Relaxed structures from a DFT study of these cases:
- MoCl5 adsorbed on a full inhibitor layer of acetylacetone (enol) (bound by Hacac + OH* → C5H7O2* + H2O; 3.0 per nm²) on hydroxylated monoclinic ZrO2(-111), with 4.5 bridging OH per nm²
- the reaction MoCl5 → MoCl4* + Cl* at a full inhibitor layer of acetylacetone (enol) (bound by Hacac + OH* → C5H7O2* + H2O; 3.0 per nm²) on hydroxylated monoclinic ZrO2(-111), with 4.5 bridging OH per nm²
- the reaction O-H* + MoCl5 → O-MoCl4* + HCl at a full inhibitor layer of acetylacetone (enol) (bound by Hacac + OH* → C5H7O2* + H2O; 3.0 per nm²) on hydroxylated monoclinic ZrO2(-111), with 4.5 bridging OH per nm²
- MoCl5 adsorbed on a full inhibitor layer of acetylacetone (enol) (bound by Hacac + OH* → C5H7O2* + H2O; 3.0 per nm²), less one molecule per cell, on hydroxylated monoclinic ZrO2(-111), with 4.5 bridging OH per nm²
- the reaction MoCl5 → MoCl4* + Cl* at a full inhibitor layer of acetylacetone (enol) (bound by Hacac + OH* → C5H7O2* + H2O; 3.0 per nm²), less one molecule per cell, on hydroxylated monoclinic ZrO2(-111), with 4.5 bridging OH per nm²
- the reaction O-H* + MoCl5 → O-MoCl4* + HCl at a full inhibitor layer of acetylacetone (enol) (bound by Hacac + OH* → C5H7O2* + H2O; 3.0 per nm²), less one molecule per cell, on hydroxylated monoclinic ZrO2(-111), with 4.5 bridging OH per nm²
- the reaction [C5H7O2]* + MoCl5 → Cl* + [C5H7O2]MoCl4* at a full inhibitor layer of acetylacetone (enol) (bound by Hacac + OH* → C5H7O2* + H2O; 3.0 per nm²), less one molecule per cell, on hydroxylated monoclinic ZrO2(-111), with 4.5 bridging OH per nm²

They can include metastable forms and reference structures, such as a clean host or a free molecule. Learned potentials proposed many of the starting structures, and made any amorphous part.

A slab (C20Cl5H36MoO82Zr36, net moment 1 μB), relaxed in r2SCAN+rVV10 with the first 45 atoms held:
180
Lattice="11.9703 0 0 -4.9808 11.1149 0 0 0 30" pbc="T T F"
H 0.136 2.003 6.001
H 6.455 5.707 6.001
H 0.808 9.414 6
H 7.439 2.711 6.131
H 1.79 6.416 6.131
H -3.862 10.115 6.135
O -0.314 2.757 6.399
O 6.005 6.461 6.4
O 0.357 10.167 6.4
O 7.946 3.331 6.665
O 2.297 7.037 6.664
O -3.355 10.739 6.665
O 10.665 0.424 7.316
O 5.014 4.129 7.315
O -0.636 7.834 7.316
O 4.149 0.677 7.63
O 8.146 0.699 7.563
Zr 9.684 2.355 7.648
O -1.501 4.382 7.631
O 2.496 4.404 7.561
Zr 4.033 6.059 7.648
O -3.155 8.109 7.562
O 4.819 8.087 7.63
Zr -1.617 9.764 7.648
Zr 3.741 2.632 8.046
Zr -1.91 6.337 8.046
Zr 4.411 10.042 8.046
Zr 6.226 0.108 8.101
Zr 0.575 3.813 8.1
Zr 6.894 7.518 8.101
O 1.751 2.014 8.175
O 8.07 5.719 8.178
O 2.42 9.424 8.178
Zr 0.501 0.4 8.405
Zr 6.821 4.106 8.405
Zr 1.17 7.811 8.405
O 5.89 2.14 8.743
O 0.24 5.845 8.743
O 6.559 9.55 8.743
O -0.659 2.231 9.026
O 5.661 5.936 9.027
O 0.01 9.641 9.027
O 8.57 3.07 9.241
O 2.919 6.775 9.241
O -2.731 10.48 9.241
O 3.803 3.023 9.992
O -1.846 6.722 9.975
O 4.472 10.44 9.976
O 6.672 0.201 10.317
O 1.042 3.894 10.31
O 7.343 7.596 10.313
O 0.249 0.32 10.539
O 6.561 4.026 10.546
O 0.911 7.72 10.547
Zr -0.091 5.727 10.835
Zr 6.217 9.451 10.839
Zr 5.554 2.051 10.887
O 4.24 0.473 11.025
O -1.408 4.166 11
O 4.919 7.871 11.027
Zr -0.265 2.336 11.143
Zr 6.038 6.041 11.185
Zr 0.394 9.755 11.179
Zr 8.617 3.536 11.264
Zr 2.972 7.272 11.253
Zr -2.67 10.972 11.264
O 9.765 1.729 11.428
O 4.095 5.451 11.439
O -1.562 9.139 11.434
Zr -2.876 7.566 11.546
Zr 8.415 0.178 11.567
Zr 2.81 3.846 11.597
O 2.465 9.295 11.847
O 1.801 1.869 11.886
O 8.107 5.566 11.877
O 7.313 1.995 12.099
O 1.66 5.689 12.091
O -4.003 9.407 12.074
O -1.135 6.575 12.413
O 5.173 10.282 12.417
O 4.547 2.933 12.483
O -0.164 2.931 13.144
O 6.125 6.521 13.246
O 0.438 10.239 13.181
O 8.992 3.639 13.435
O 3.341 7.385 13.444
O -2.303 11.06 13.464
O -3.201 7.485 13.64
O 8.111 0.079 13.668
O 2.456 3.765 13.709
O 0.212 0.209 14.035
Zr 1.548 1.764 14.025
Zr 7.878 5.44 13.993
Zr 2.189 9.207 13.99
O 0.887 7.611 14.064
O 6.61 3.847 14.217
Zr 2.058 5.786 14.223
Zr -3.592 9.485 14.231
Zr -1.078 7.065 14.335
Zr 5.241 10.727 14.348
Zr 7.735 2.041 14.431
Zr 4.585 3.325 14.517
O 5.75 1.476 14.674
Zr -1.257 3.614 14.666
O 9.87 1.581 14.823
O 0.18 5.238 14.844
Zr 4.988 7.316 14.8
O 6.486 8.919 14.783
O 4.065 5.364 14.88
O -1.559 8.975 14.937
Zr -0.622 11.007 14.852
O -2.287 5.526 15.037
O 3.283 1.776 15.141
O 3.988 9.195 15.087
O 0.371 2.56 15.719
O 1.147 9.939 15.664
O 6.803 6.16 15.775
O 8.681 3.371 16.105
O 2.4 6.87 16.125
O -3.251 10.56 16.085
H 1.675 10.627 16.12
O 7.632 0.913 16.407
H 0.915 3.012 16.375
O 5.262 3.679 16.652
H 11.386 0.703 16.83
H -3.062 7.248 16.885
C 7.116 6.108 17.042
H 0.032 6.387 17.023
H 0.094 8.175 17.012
H 6.346 10.045 17.038
O 4.891 7.51 17.052
O -0.73 11.061 17.112
C 1.961 7.253 17.241
C -3.691 10.937 17.22
C 8.997 3.26 17.341
H -2.222 5.26 17.433
H 7.488 8.156 17.357
C 6.792 10.972 17.417
C 8.012 7.21 17.511
C 0.487 7.265 17.49
C 8.016 1.037 17.608
H -1.02 3.995 17.715
C 5.718 4.088 17.733
C 9.914 4.3 17.912
C 6.648 5.164 17.927
C 8.627 2.18 18.133
C 4.259 7.743 18.111
C 3.568 0.075 18.162
H 3.653 10.233 18.182
C 2.16 0.16 18.252
Cl 1.951 4.185 18.263
C 2.849 7.681 18.25
H 1.919 10.463 18.285
H 11.493 0.018 18.457
C 2.877 10.945 18.479
H 8.299 7.116 18.558
H 0.242 7.293 18.552
H 4.508 2.665 18.76
C 5.277 3.395 18.995
H 9.819 4.37 18.994
H 6.983 5.282 18.952
H 5.808 8.866 19.063
H 1.732 0.393 19.217
H 8.941 2.173 19.168
H 2.429 7.991 19.195
C 5.068 8.109 19.322
H 5.285 0.567 19.356
H 6.136 2.894 19.449
C 4.33 0.06 19.465
H 7.971 0.054 19.538
H 5.615 7.218 19.642
H 4.901 4.117 19.724
H -0.443 10.129 19.716
Cl -0.119 2.346 20.114
H 4.453 8.451 20.151
H 3.762 0.496 20.285
Mo 1.42 4.08 20.442
Cl 2.907 5.833 20.879
Cl -0.264 5.391 21.175
Cl 2.588 2.758 21.838

A slab (C20Cl5H36MoO82Zr36, net moment 1 μB), relaxed in r2SCAN+rVV10 with the first 45 atoms held:
180
Lattice="11.9703 0 0 -4.9808 11.1149 0 0 0 30" pbc="T T F"
H 0.136 2.003 6.001
H 6.455 5.707 6.001
H 0.808 9.414 6
H 7.439 2.711 6.131
H 1.79 6.416 6.131
H -3.862 10.115 6.135
O -0.314 2.757 6.399
O 6.005 6.461 6.4
O 0.357 10.167 6.4
O 7.946 3.331 6.665
O 2.297 7.037 6.664
O -3.355 10.739 6.665
O 10.665 0.424 7.316
O 5.014 4.129 7.315
O -0.636 7.834 7.316
O 4.149 0.677 7.63
O 8.146 0.699 7.563
Zr 9.684 2.355 7.648
O -1.501 4.382 7.631
O 2.496 4.404 7.561
Zr 4.033 6.059 7.648
O -3.155 8.109 7.562
O 4.819 8.087 7.63
Zr -1.617 9.764 7.648
Zr 3.741 2.632 8.046
Zr -1.91 6.337 8.046
Zr 4.411 10.042 8.046
Zr 6.226 0.108 8.101
Zr 0.575 3.813 8.1
Zr 6.894 7.518 8.101
O 1.751 2.014 8.175
O 8.07 5.719 8.178
O 2.42 9.424 8.178
Zr 0.501 0.4 8.405
Zr 6.821 4.106 8.405
Zr 1.17 7.811 8.405
O 5.89 2.14 8.743
O 0.24 5.845 8.743
O 6.559 9.55 8.743
O -0.659 2.231 9.026
O 5.661 5.936 9.027
O 0.01 9.641 9.027
O 8.57 3.07 9.241
O 2.919 6.775 9.241
O -2.731 10.48 9.241
O 3.803 3.026 9.989
O -1.845 6.721 9.975
O 4.48 10.439 9.972
O 6.67 0.198 10.311
O 1.038 3.895 10.319
O 7.347 7.598 10.312
O 0.247 0.321 10.545
O 6.563 4.029 10.544
O 0.908 7.721 10.546
Zr -0.087 5.731 10.839
Zr 6.227 9.448 10.839
Zr 5.54 2.054 10.874
O 4.24 0.468 11.019
O -1.403 4.165 11.011
O 4.917 7.875 11.012
Zr -0.264 2.342 11.18
Zr 6.036 6.046 11.185
Zr 0.39 9.756 11.182
Zr 8.63 3.549 11.255
Zr 2.973 7.271 11.25
Zr -2.673 10.974 11.264
O 9.759 1.73 11.441
O 4.098 5.451 11.443
O -1.558 9.139 11.437
Zr 8.422 0.162 11.539
Zr -2.871 7.566 11.546
Zr 2.809 3.847 11.6
O 2.46 9.294 11.839
O 1.807 1.872 11.878
O 8.11 5.568 11.866
O 7.313 1.996 12.068
O 1.664 5.692 12.086
O -3.998 9.404 12.077
O -1.146 6.57 12.413
O 5.175 10.276 12.413
O 4.543 2.91 12.48
O -0.179 2.884 13.195
O 6.124 6.56 13.236
O 0.454 10.259 13.201
O 3.336 7.401 13.437
O 8.997 3.641 13.465
O -2.298 11.055 13.456
O 8.113 0.075 13.637
O -3.202 7.479 13.641
O 2.46 3.77 13.704
O 0.209 0.206 14.03
Zr 1.562 1.767 14.024
Zr 7.862 5.455 13.976
O 0.87 7.608 14.036
Zr 2.196 9.196 13.985
O 6.58 3.873 14.127
Zr 2.05 5.797 14.221
Zr -3.588 9.486 14.23
Zr 7.706 2.051 14.253
Zr -1.094 7.034 14.345
Zr 5.247 10.743 14.342
Zr 4.585 3.347 14.519
O 5.803 1.481 14.744
Zr -1.246 3.614 14.793
O 0.157 5.251 14.79
O 4.071 5.374 14.847
Zr 4.978 7.328 14.813
O 6.492 8.938 14.802
O 9.793 1.584 14.898
O -1.565 8.964 14.932
Zr -0.625 11.009 14.855
O 3.32 1.769 15.124
O -2.35 5.489 15.068
O 3.986 9.22 15.078
O 1.141 9.928 15.637
O 0.468 2.551 15.688
O 6.788 6.14 15.768
O 2.433 6.896 16.093
O -3.174 10.633 16.055
O 8.034 2.707 16.312
H 0.865 2.871 16.504
O 5.238 3.71 16.628
H 1.331 10.024 16.571
H 11.478 0.746 16.807
H 0.022 8.047 16.897
O -1.446 3.977 17.009
C 7.104 6.099 17.034
O 4.923 7.56 17.029
H 8.091 0.086 17.097
H 0.137 6.281 17.119
H -2.938 6.963 17.07
H 7.703 8.125 17.073
H 6.423 10.1 17.065
O -0.645 10.986 17.119
C 1.992 7.338 17.198
C -3.603 10.969 17.209
H 6.547 0.881 17.416
C 8.256 2.159 17.432
C 6.883 11.031 17.415
C 0.519 7.246 17.465
C 8.04 7.172 17.487
C 7.598 0.849 17.717
C 5.727 4.071 17.713
C 6.632 5.161 17.926
C 4.259 7.916 18.041
C 9.992 3.803 18.127
C 2.851 7.897 18.151
C -1.331 11.087 18.177
C 2.252 0.117 18.259
C 9.068 2.758 18.402
H 11.598 0.103 18.454
Cl 1.989 4.173 18.484
H 0.282 7.383 18.52
H 8.11 7.247 18.571
H 4.6 2.555 18.704
H 7.697 0.55 18.76
C 5.363 3.29 18.945
H 5.886 8.968 18.947
H 6.957 5.283 18.952
H -0.627 5.128 19.121
H -2.319 5.612 19.13
H 2.423 8.226 19.088
H 1.825 0.317 19.231
C -1.643 4.757 19.228
C 5.055 8.33 19.246
H 6.253 2.787 19.335
H 5.346 0.402 19.424
H 8.991 2.417 19.427
C -0.57 10.961 19.471
H -0.314 9.905 19.604
H 5.012 3.96 19.731
H 5.48 7.425 19.689
H 4.449 8.824 20.002
H -1.786 4.32 20.213
H 3.827 0.168 20.332
Cl 0.27 2.262 20.529
Mo 1.864 3.978 20.733
Cl 3.38 5.755 20.928
Cl 3.249 2.61 21.843
Cl 0.419 5.164 21.99

A slab (C20Cl5H36MoO82Zr36, net moment 1 μB), relaxed in r2SCAN+rVV10 with the first 45 atoms held:
180
Lattice="11.9703 0 0 -4.9808 11.1149 0 0 0 30" pbc="T T F"
H 0.136 2.003 6.001
H 6.455 5.707 6.001
H 0.808 9.414 6
H 7.439 2.711 6.131
H 1.79 6.416 6.131
H -3.862 10.115 6.135
O -0.314 2.757 6.399
O 6.005 6.461 6.4
O 0.357 10.167 6.4
O 7.946 3.331 6.665
O 2.297 7.037 6.664
O -3.355 10.739 6.665
O 10.665 0.424 7.316
O 5.014 4.129 7.315
O -0.636 7.834 7.316
O 4.149 0.677 7.63
O 8.146 0.699 7.563
Zr 9.684 2.355 7.648
O -1.501 4.382 7.631
O 2.496 4.404 7.561
Zr 4.033 6.059 7.648
O -3.155 8.109 7.562
O 4.819 8.087 7.63
Zr -1.617 9.764 7.648
Zr 3.741 2.632 8.046
Zr -1.91 6.337 8.046
Zr 4.411 10.042 8.046
Zr 6.226 0.108 8.101
Zr 0.575 3.813 8.1
Zr 6.894 7.518 8.101
O 1.751 2.014 8.175
O 8.07 5.719 8.178
O 2.42 9.424 8.178
Zr 0.501 0.4 8.405
Zr 6.821 4.106 8.405
Zr 1.17 7.811 8.405
O 5.89 2.14 8.743
O 0.24 5.845 8.743
O 6.559 9.55 8.743
O -0.659 2.231 9.026
O 5.661 5.936 9.027
O 0.01 9.641 9.027
O 8.57 3.07 9.241
O 2.919 6.775 9.241
O -2.731 10.48 9.241
O 3.804 3.023 9.992
O -1.846 6.723 9.975
O 4.472 10.441 9.976
O 6.672 0.201 10.317
O 1.042 3.894 10.31
O 7.343 7.596 10.313
O 0.249 0.321 10.539
O 6.561 4.026 10.547
O 0.911 7.72 10.547
Zr -0.091 5.727 10.835
Zr 6.217 9.451 10.839
Zr 5.554 2.05 10.888
O 4.24 0.473 11.025
O -1.409 4.166 10.999
O 4.919 7.871 11.027
Zr -0.265 2.336 11.143
Zr 6.038 6.042 11.184
Zr 0.394 9.756 11.179
Zr 8.617 3.537 11.264
Zr 2.972 7.272 11.254
Zr -2.67 10.972 11.264
O 9.765 1.73 11.429
O 4.095 5.451 11.44
O -1.562 9.139 11.435
Zr -2.876 7.567 11.546
Zr 8.415 0.179 11.567
Zr 2.809 3.846 11.597
O 2.466 9.295 11.846
O 1.801 1.869 11.886
O 8.107 5.566 11.877
O 7.313 1.996 12.099
O 1.66 5.689 12.091
O -4.004 9.407 12.074
O -1.136 6.574 12.413
O 5.174 10.283 12.417
O 4.547 2.933 12.483
O -0.163 2.932 13.145
O 6.126 6.522 13.246
O 0.438 10.239 13.181
O 8.992 3.639 13.435
O 3.342 7.385 13.443
O -2.303 11.06 13.465
O -3.201 7.485 13.641
O 8.112 0.08 13.668
O 2.457 3.766 13.709
O 0.212 0.21 14.035
Zr 1.549 1.765 14.026
Zr 7.879 5.44 13.994
Zr 2.19 9.207 13.989
O 0.887 7.611 14.061
O 6.609 3.848 14.215
Zr 2.059 5.787 14.223
Zr -3.591 9.485 14.233
Zr -1.077 7.065 14.335
Zr 5.241 10.728 14.348
Zr 7.734 2.041 14.433
Zr 4.585 3.326 14.517
O 5.749 1.478 14.674
Zr -1.256 3.613 14.666
O 9.87 1.583 14.825
O 0.181 5.239 14.845
Zr 4.988 7.318 14.799
O 6.487 8.92 14.784
O 4.065 5.365 14.881
O -1.558 8.975 14.938
Zr -0.622 11.008 14.854
O -2.287 5.525 15.038
O 3.283 1.776 15.142
O 3.988 9.196 15.086
O 0.372 2.56 15.72
O 1.148 9.94 15.664
O 6.803 6.16 15.774
O 8.673 3.372 16.105
O 2.402 6.875 16.124
O -3.252 10.558 16.086
H 1.678 10.629 16.117
O 7.632 0.912 16.406
H 0.914 3.01 16.377
O 5.261 3.68 16.654
H 11.385 0.702 16.838
H -3.059 7.243 16.884
C 7.116 6.109 17.042
H 0.033 6.392 17.022
H 0.095 8.181 17.012
H 6.346 10.044 17.041
O 4.894 7.513 17.053
O -0.731 11.061 17.108
C 1.962 7.257 17.239
C -3.691 10.936 17.222
C 8.989 3.261 17.341
H -2.221 5.259 17.428
H 7.492 8.157 17.35
C 6.793 10.97 17.421
C 8.014 7.21 17.509
C 0.488 7.269 17.489
C 8.011 1.037 17.609
H -1.028 3.988 17.723
C 5.712 4.094 17.735
C 9.906 4.3 17.913
C 6.645 5.168 17.928
C 8.618 2.182 18.134
C 4.261 7.745 18.112
C 3.569 0.079 18.159
C 2.85 7.685 18.249
H 3.65 10.234 18.181
C 2.161 0.16 18.251
Cl 1.934 4.191 18.264
H 1.916 10.461 18.283
H 11.496 0.012 18.462
C 2.873 10.945 18.478
H 8.298 7.119 18.556
H 0.245 7.296 18.551
H 4.49 2.684 18.766
C 5.259 3.414 18.999
H 9.806 4.375 18.994
H 6.978 5.288 18.952
H 5.828 8.844 19.066
H 1.735 0.394 19.217
H 8.93 2.175 19.169
H 2.43 7.996 19.193
H 5.285 0.589 19.345
C 5.069 8.105 19.326
C 4.335 0.073 19.459
H 7.966 0.053 19.538
H 6.113 2.914 19.466
H 4.879 4.144 19.718
H 5.595 7.205 19.658
H -0.427 10.145 19.713
Cl -0.126 2.343 20.12
H 4.454 8.466 20.148
H 3.767 0.507 20.28
Mo 1.402 4.088 20.444
Cl 2.879 5.855 20.875
Cl -0.289 5.387 21.183
Cl 2.581 2.776 21.84

A slab (C20H36O82Zr36), relaxed in r2SCAN+rVV10 with the first 45 atoms held:
174
Lattice="11.9703 0 0 -4.9808 11.1149 0 0 0 27.5" pbc="T T F"
H 0.136 2.003 6.001
H 6.455 5.707 6.001
H 0.808 9.414 6
H 7.439 2.711 6.131
H 1.79 6.416 6.131
H -3.862 10.115 6.135
O -0.314 2.757 6.399
O 6.005 6.461 6.4
O 0.357 10.167 6.4
O 7.946 3.331 6.665
O 2.297 7.037 6.664
O -3.355 10.739 6.665
O 10.665 0.424 7.316
O 5.014 4.129 7.315
O -0.636 7.834 7.316
O 4.149 0.677 7.63
O 8.146 0.699 7.563
Zr 9.684 2.355 7.648
O -1.501 4.382 7.631
O 2.496 4.404 7.561
Zr 4.033 6.059 7.648
O -3.155 8.109 7.562
O 4.819 8.087 7.63
Zr -1.617 9.764 7.647
Zr 3.741 2.632 8.046
Zr -1.91 6.337 8.046
Zr 4.411 10.042 8.046
Zr 6.226 0.108 8.101
Zr 0.575 3.813 8.1
Zr 6.894 7.518 8.101
O 1.751 2.014 8.175
O 8.07 5.719 8.178
O 2.42 9.424 8.178
Zr 0.501 0.4 8.405
Zr 6.821 4.106 8.405
Zr 1.17 7.811 8.405
O 5.89 2.14 8.743
O 0.24 5.845 8.743
O 6.559 9.55 8.743
O -0.659 2.231 9.026
O 5.661 5.936 9.027
O 0.01 9.641 9.027
O 8.57 3.07 9.241
O 2.919 6.775 9.241
O -2.731 10.48 9.241
O 3.802 3.022 9.991
O -1.848 6.722 9.976
O 4.471 10.435 9.978
O 6.673 0.2 10.316
O 1.041 3.893 10.31
O 7.345 7.597 10.316
O 0.249 0.318 10.539
O 6.562 4.025 10.547
O 0.911 7.721 10.546
Zr -0.091 5.728 10.835
Zr 6.219 9.45 10.841
Zr 5.554 2.049 10.884
O 4.24 0.471 11.027
O -1.408 4.166 11.006
O 4.921 7.872 11.037
Zr -0.266 2.335 11.139
Zr 6.04 6.042 11.189
Zr 0.396 9.753 11.174
Zr 8.616 3.535 11.263
Zr 2.972 7.269 11.255
Zr -2.67 10.965 11.264
O 9.762 1.729 11.422
O 4.096 5.45 11.437
O -1.562 9.137 11.431
Zr 8.416 0.178 11.569
Zr 2.807 3.85 11.595
Zr -2.877 7.567 11.552
O 2.469 9.293 11.847
O 1.801 1.864 11.885
O 8.112 5.562 11.878
O 7.311 1.994 12.1
O 1.66 5.691 12.088
O -4.006 9.408 12.086
O -1.135 6.577 12.414
O 5.188 10.299 12.423
O 4.545 2.934 12.475
O -0.173 2.903 13.143
O 6.134 6.514 13.246
O 0.44 10.235 13.173
O 8.987 3.63 13.442
O 3.338 7.384 13.451
O -2.315 11.05 13.468
O -3.2 7.48 13.647
O 8.111 0.079 13.669
O 2.446 3.764 13.706
Zr 1.545 1.763 14.016
Zr 7.876 5.439 13.995
Zr 2.187 9.2 13.989
O 0.224 0.203 14.123
O 0.89 7.604 14.082
O 6.614 3.842 14.237
Zr 2.067 5.787 14.235
Zr -1.076 7.052 14.339
Zr -3.587 9.476 14.256
Zr 7.733 2.036 14.436
Zr 5.236 10.716 14.358
Zr 4.581 3.322 14.5
O 5.749 1.476 14.664
Zr -1.262 3.608 14.663
O 9.873 1.574 14.84
O 0.167 5.219 14.816
O 4.089 5.352 14.843
Zr 4.991 7.314 14.811
O 6.478 8.906 14.78
Zr -0.614 11.004 14.835
O -1.552 8.972 14.93
O 3.277 1.77 15.127
O -2.294 5.516 15.053
O 3.976 9.194 15.09
O 0.391 2.598 15.742
O 1.133 9.93 15.661
O 6.811 6.148 15.785
O 8.697 3.343 16.146
H 1.67 10.617 16.111
H 0.974 3.187 16.234
O 2.342 6.719 16.177
O -3.255 10.455 16.171
O 7.608 0.895 16.406
O 5.188 3.691 16.666
H 11.385 0.738 16.823
H -3.023 7.148 16.909
O 4.836 7.478 17.023
H 0.069 8.111 16.951
O 4.246 0.031 17.073
C 7.113 6.074 17.056
H -0.031 6.333 17.098
H 6.351 10.095 17.123
C -3.686 11.001 17.234
C 1.919 7.171 17.28
C 8.944 3.226 17.392
H 7.56 8.104 17.387
C 6.799 11.04 17.448
H -2.143 5.173 17.482
C 8.051 7.138 17.534
C 0.438 7.234 17.503
C 7.891 1.036 17.632
C 5.449 4.291 17.718
H -1.051 3.834 17.861
C 6.545 5.194 17.942
C 9.899 4.217 17.995
C 3.574 0.391 18.074
C 4.196 7.723 18.084
C 2.168 0.424 18.179
C 8.474 2.182 18.181
C 2.808 7.614 18.262
H 3.435 10.212 18.255
H 1.712 10.503 18.266
H 11.507 0.136 18.482
C 2.675 10.957 18.503
H 8.332 7.025 18.58
H 0.174 7.357 18.553
H 3.787 3.332 18.669
C 4.505 4.121 18.882
H 5.233 1.362 19.015
H 3.966 5.065 19.022
H 6.797 5.355 18.984
H 5.698 8.961 18.981
H 1.743 0.812 19.095
H 9.735 4.336 19.065
H 8.711 2.186 19.236
H 2.398 7.932 19.212
C 4.376 0.752 19.302
C 5.023 8.154 19.27
H 7.718 0.078 19.565
H 5.65 7.312 19.576
H -0.217 10.942 19.738
H 5.04 3.91 19.811
H 3.784 1.266 20.057
H 4.412 8.469 20.114

A slab (C20Cl5H36MoO82Zr36, net moment 1 μB), relaxed in r2SCAN+rVV10 with the first 45 atoms held:
180
Lattice="11.9703 0 0 -4.9808 11.1149 0 0 0 30" pbc="T T F"
H 0.136 2.003 6.001
H 6.455 5.707 6.001
H 0.808 9.414 6
H 7.439 2.711 6.131
H 1.79 6.416 6.131
H -3.862 10.115 6.135
O -0.314 2.757 6.399
O 6.005 6.461 6.4
O 0.357 10.167 6.4
O 7.946 3.331 6.665
O 2.297 7.037 6.664
O -3.355 10.739 6.665
O 10.665 0.424 7.316
O 5.014 4.129 7.315
O -0.636 7.834 7.316
O 4.149 0.677 7.63
O 8.146 0.699 7.563
Zr 9.684 2.355 7.648
O -1.501 4.382 7.631
O 2.496 4.404 7.561
Zr 4.033 6.059 7.648
O -3.155 8.109 7.562
O 4.819 8.087 7.63
Zr -1.617 9.764 7.648
Zr 3.741 2.632 8.046
Zr -1.91 6.337 8.046
Zr 4.411 10.042 8.046
Zr 6.226 0.108 8.101
Zr 0.575 3.813 8.1
Zr 6.894 7.518 8.101
O 1.751 2.014 8.175
O 8.07 5.719 8.178
O 2.42 9.424 8.178
Zr 0.501 0.4 8.405
Zr 6.821 4.106 8.405
Zr 1.17 7.811 8.405
O 5.89 2.14 8.743
O 0.24 5.845 8.743
O 6.559 9.55 8.743
O -0.659 2.231 9.026
O 5.661 5.936 9.027
O 0.01 9.641 9.027
O 8.57 3.07 9.241
O 2.919 6.775 9.241
O -2.731 10.48 9.241
O 3.807 3.02 9.98
O -1.857 6.71 9.982
O 4.474 10.445 9.986
O 6.681 0.199 10.321
O 1.029 3.889 10.316
O 7.346 7.606 10.322
O 0.252 0.331 10.539
O 6.559 4.023 10.546
O 0.909 7.715 10.542
Zr -0.101 5.741 10.841
Zr 5.556 2.033 10.884
Zr 6.208 9.477 10.888
O 4.239 0.461 11.026
O 4.918 7.881 11.025
O -1.398 4.16 11.053
Zr -0.277 2.345 11.156
Zr 8.6 3.542 11.248
Zr 6.045 6.057 11.183
Zr 2.978 7.277 11.235
Zr 0.413 9.753 11.157
Zr -2.668 10.92 11.245
O 9.769 1.757 11.431
O 4.095 5.449 11.424
O -1.555 9.116 11.403
Zr 8.456 0.165 11.613
Zr 2.827 3.858 11.566
Zr -2.895 7.577 11.568
O 2.485 9.287 11.828
O 1.806 1.849 11.858
O 8.105 5.579 11.865
O 7.322 1.99 12.092
O 1.66 5.679 12.086
O -4.001 9.417 12.108
O -1.161 6.55 12.434
O 4.511 2.906 12.459
O 5.241 10.356 12.471
O 0.446 10.207 13.145
O 6.123 6.523 13.221
O -0.134 2.873 13.292
O 8.925 3.683 13.418
O 3.348 7.366 13.398
O -2.311 11.013 13.449
O 8.086 0.055 13.685
O 2.454 3.761 13.694
O -3.205 7.505 13.681
Zr 1.632 1.71 13.907
Zr 7.82 5.459 13.98
O 0.846 7.549 13.979
Zr 2.179 9.161 13.966
O 6.551 3.846 14.126
Zr 2.174 5.801 14.182
O 0.298 0.24 14.327
Zr -1.113 7.11 14.341
Zr 7.654 2.039 14.396
Zr -3.605 9.498 14.389
Zr 4.551 3.325 14.507
Zr 5.226 10.738 14.544
O 5.706 1.475 14.578
O 9.786 1.666 14.696
Zr -1.454 3.544 14.664
O 6.466 8.854 14.707
O 4.094 5.367 14.812
Zr 4.981 7.353 14.835
Zr -0.577 11.004 14.796
O -1.533 8.996 14.928
O 0.219 5.159 14.961
O -2.279 5.512 15.025
O 3.964 9.171 15.03
O 3.246 1.73 15.102
O 1.159 9.93 15.607
O 6.665 6.025 15.724
H 0.45 5.035 15.897
O 2.432 7.054 15.952
H 1.723 10.626 16.026
O 8.495 3.381 16.114
O 7.568 0.86 16.305
O -3.386 10.005 16.501
O 5.19 3.53 16.597
H 0.089 8.2 16.618
O -0.506 3.09 16.74
H 8.914 6.697 16.853
O 4.314 0.034 16.95
C 6.959 5.965 16.999
H 7.648 7.897 16.982
Cl 5.665 11.105 16.968
Cl 2.194 4.296 17.117
H 0.001 6.478 17.126
C 1.969 7.361 17.108
O 4.907 7.546 17.053
C 0.484 7.442 17.302
C 8.602 3.282 17.398
C 7.991 6.948 17.378
C 7.79 0.992 17.55
H -2.102 5.024 17.51
C 5.457 4.056 17.697
C -3.185 9.754 17.734
C 6.356 5.134 17.903
C 8.152 2.201 18.138
C 4.21 7.66 18.1
H 6.745 9.182 18.14
H 1.968 10.211 18.069
H 3.715 10.346 18.127
C -0.902 10.655 18.083
Mo 0.423 3.123 18.196
C 9.326 4.347 18.161
C 2.807 7.626 18.17
H 0.225 7.74 18.316
H 8.186 7.018 18.443
C -1.955 9.79 18.399
C 2.784 10.863 18.368
Cl 1.958 1.514 18.466
H 4.212 2.642 18.693
C 7.616 9.555 18.658
H 8.627 4.92 18.762
C 4.832 3.495 18.94
H 9.988 3.879 18.883
H 6.608 5.312 18.941
H 5.591 0.785 18.972
H 2.356 7.81 19.135
H -4.622 10.536 19.059
H 8.342 2.212 19.201
C 4.859 0.044 19.272
H 4.214 4.265 19.412
H 5.911 7.45 19.395
C 4.917 7.885 19.41
H -2.009 9.527 19.449
H 2.752 11.065 19.437
H 7.892 8.916 19.497
Cl 0.395 4.928 19.64
H 5.027 8.961 19.576
H 5.608 3.212 19.655
Cl -0.806 1.967 19.816
H 0.374 10.331 19.783
H 4.168 0.494 19.988
H 4.336 7.474 20.236
